Relaxed structures: Pnma Ca2Si(100) on P63/mmc WSe2(0001)

2 cells of Ca2Si(100) on 9 of WSe2(0001), with [010] along [11-20]; the film is strained by +2.9% and −4.7% in the plane and +1.0% along its normal. The learned potential PET-MAD placed the film on the substrate, for up to three pairs of terminations. DFT then relaxed up to 6 Å on each side of the interface, with the rest of the substrate held and the rest of the film rigid, and the same atoms of each slab alone.

The strained slab of Pnma Ca2Si(100) alone (48 Ca and 24 Si atoms), relaxed in r2SCAN+rVV10:
72
Lattice="9.8979 0 0 -4.949 8.5719 0 0 0 35.84" pbc="T T F"
Ca 2.454 0.896 6.904
Ca 7.401 0.895 6.904
Ca -2.495 5.917 7.361
Ca 2.454 5.917 7.359
Si -0.024 7.764 7.969
Si 4.925 7.764 7.971
Si 2.456 3.355 8.575
Si 7.403 3.354 8.575
Ca -0.019 2.003 9.086
Ca 4.93 2 9.089
Ca -0.018 5.342 10
Ca 4.927 5.34 9.999
Ca -2.494 8.439 10.382
Ca 2.46 8.441 10.383
Ca 2.455 3.277 11.495
Ca 7.404 3.279 11.494
Si -0.018 1.76 12.114
Si 4.932 1.76 12.116
Si -2.494 6.069 12.223
Si 2.455 6.069 12.223
Ca -0.016 7.553 12.884
Ca 4.933 7.553 12.884
Ca -0.018 4.151 13.94
Ca 4.931 4.151 13.94
Ca 2.458 1.037 14.203
Ca 7.407 1.037 14.203
Ca -2.494 6.208 15.259
Ca 2.455 6.208 15.259
Si -0.01 7.694 15.916
Si 4.939 7.694 15.916
Si 2.463 3.408 16.058
Si 7.412 3.408 16.058
Ca -0.019 1.924 16.716
Ca 4.93 1.924 16.716
Ca -0.016 5.324 17.772
Ca 4.933 5.324 17.772
Ca -2.492 8.436 18.034
Ca 2.457 8.436 18.034
Ca 2.459 3.268 19.09
Ca 7.408 3.268 19.09
Si -0.022 1.784 19.754
Si 4.927 1.784 19.754
Si -2.494 6.069 19.888
Si 2.455 6.069 19.888
Ca -0.016 7.553 20.549
Ca 4.933 7.553 20.549
Ca -0.018 4.151 21.604
Ca 4.931 4.151 21.604
Ca 2.458 1.037 21.868
Ca 7.407 1.037 21.868
Ca -2.494 6.208 22.923
Ca 2.455 6.208 22.923
Si -0.01 7.694 23.581
Si 4.939 7.694 23.581
Si 2.463 3.408 23.722
Si 7.412 3.408 23.722
Ca -0.013 1.919 24.316
Ca 4.936 1.919 24.316
Ca -0.017 5.324 25.445
Ca 4.932 5.324 25.445
Ca -2.484 8.429 25.794
Ca 2.465 8.429 25.794
Ca 2.457 3.183 26.716
Ca 7.406 3.183 26.716
Si -0.02 1.82 27.242
Si 4.929 1.82 27.242
Si -2.489 5.997 27.829
Si 2.46 5.997 27.829
Ca -0.015 7.819 28.418
Ca 4.934 7.819 28.418
Ca -0.013 4.271 28.905
Ca 4.936 4.271 28.905
